Relaxed crystal structures

ZnSbO2Cl (P21/c), no spin, relaxed in r2SCAN+rVV10:
{"group": "P2_1/c", "cell": {"a": 6.265, "b": 5.07, "c": 12.628, "beta": 101.92}, "sites": [["Zn", "4e", 0.1434, 0.1384, 0.0816], ["Sb", "4e", 0.8212, 0.6274, 0.1629], ["O", "4e", 0.0352, 0.3167, 0.2003], ["O", "4e", 0.9943, 0.7869, 0.068], ["Cl", "4e", 0.5014, 0.1096, 0.1364]]}
